Relaxed surfaces of AsS3 (P321)

Miller indices refer to the conventional cell with roughly a = 7.6 Å, c = 4.2 Å. A slab's termination, or an adsorbate's site, needn't be the most stable one. Unless it was free, the lattice is the bulk crystal's, which may come from another functional.

A (11-20) slab (16 As and 48 S atoms), relaxed in r2SCAN+rVV10 with the first 24 atoms held:
64
Lattice="8.802 0 0 0 13.4606 0 0 0 29.423" pbc="T T F"
As 3.777 2.243 12.702
As 8.178 2.243 12.702
As 0.624 11.217 12.702
As 5.025 11.217 12.702
S 0.577 4.098 13.241
S 4.978 4.098 13.241
S 3.824 9.363 13.241
S 8.225 9.363 13.241
S 0.577 0.849 14.038
S 4.978 0.849 14.038
S 3.824 12.611 14.038
S 8.225 12.611 14.038
S 3.824 4.947 14.712
S 8.225 4.947 14.712
S 0.577 8.513 14.712
S 4.978 8.513 14.712
As 0.624 4.487 16.587
As 5.025 4.487 16.587
As 3.777 8.974 16.587
As 8.178 8.974 16.587
S 3.824 2.632 17.126
S 8.225 2.632 17.126
S 0.577 10.828 17.126
S 4.978 10.828 17.126
S 6.518 4.803 7.673
S 6.685 8.658 7.673
As 8.633 4.553 8.413
As 4.57 8.908 8.413
S 8.05 2.535 9.37
S 4.221 2.711 9.359
S 0.18 10.75 9.359
S 5.153 10.926 9.37
S 3.69 5.931 9.484
S 0.711 7.53 9.484
As 5.502 4.571 9.689
As 7.701 8.889 9.689
S 8.729 5.816 10.304
S 4.474 7.644 10.304
S 0.614 1.955 10.787
S 3.787 11.506 10.787
S 5.002 1.622 10.905
S 8.201 11.838 10.905
S 8.194 5.852 17.926
S 5.009 7.609 17.926
S 3.876 5.894 17.965
S 0.525 7.566 17.965
S 5.073 1.654 18.445
S 8.13 11.806 18.445
S 0.511 1.871 18.687
S 3.89 11.59 18.687
As 3.597 1.513 20.175
As 0.804 11.947 20.175
As 8.255 2.765 20.503
As 4.948 10.696 20.503
S 3.975 3.627 20.898
S 0.426 9.834 20.898
S 0.776 4.537 21.139
S 3.625 8.923 21.139
S 4.992 0.47 21.634
S 8.211 12.991 21.634
S 0.384 1.298 21.982
S 4.017 12.162 21.982
S 2.402 3.876 22.197
S 1.999 9.585 22.197
